Relaxed structures: BeAg2I4

In BeAg2I4, every Be atom was replaced by Cd or Hg. Each began in the structure of BeAg2I4, and the atoms and the lattice relaxed within its symmetry.

BeAg2I4 (I-42m), relaxed in HSE06 (VASP):
{"group": "I-42m", "cell": {"a": 6.596, "c": 11.676}, "sites": [["Ag", "4d", 0, 0.5, 0.25], ["Be", "2a", 0, 0, 0], ["I", "8i", 0.219, 0.219, 0.8894]]}

BeAg2I4 (I-42m), relaxed in PBEsol (VASP):
{"group": "I-42m", "cell": {"a": 6.38, "c": 11.484}, "sites": [["Ag", "4d", 0, 0.5, 0.25], ["Be", "2a", 0, 0, 0], ["I", "8i", 0.2286, 0.2286, 0.8913]]}

BeAg2I4 (I-42m), relaxed in vdW-DF3-opt2 (Quantum ESPRESSO):
{"group": "I-42m", "cell": {"a": 6.326, "c": 11.727}, "sites": [["Ag", "4d", 0, 0.5, 0.25], ["Be", "2a", 0, 0, 0], ["I", "8i", 0.2336, 0.2336, 0.8948]]}

CdAg2I4 (I-42m), relaxed in vdW-DF3-opt2 (Quantum ESPRESSO):
{"group": "I-42m", "cell": {"a": 6.369, "c": 12.555}, "sites": [["Ag", "4d", 0, 0.5, 0.25], ["Cd", "2a", 0, 0, 0], ["I", "8i", 0.2309, 0.2309, 0.3846]]}

HgAg2I4 (I-42m), relaxed in HSE06 (VASP):
{"group": "I-42m", "cell": {"a": 6.6, "c": 12.852}, "sites": [["Ag", "4d", 0, 0.5, 0.25], ["Hg", "2a", 0, 0, 0], ["I", "8i", 0.2464, 0.2464, 0.3787]]}

HgAg2I4 (I-42m), relaxed in PBEsol (VASP):
{"group": "I-42m", "cell": {"a": 6.337, "c": 12.594}, "sites": [["Ag", "4d", 0, 0.5, 0.25], ["Hg", "2a", 0, 0, 0], ["I", "8i", 0.2329, 0.2329, 0.3808]]}

HgAg2I4 (I-42m), relaxed in r2SCAN (VASP):
{"group": "I-42m", "cell": {"a": 6.488, "c": 12.795}, "sites": [["Ag", "4d", 0, 0.5, 0.25], ["Hg", "2a", 0, 0, 0], ["I", "8i", 0.2381, 0.2381, 0.3805]]}

HgAg2I4 (I-42m), relaxed in vdW-DF3-opt2 (Quantum ESPRESSO):
{"group": "I-42m", "cell": {"a": 6.34, "c": 12.663}, "sites": [["Ag", "4d", 0, 0.5, 0.25], ["Hg", "2a", 0, 0, 0], ["I", "8i", 0.227, 0.227, 0.3837]]}
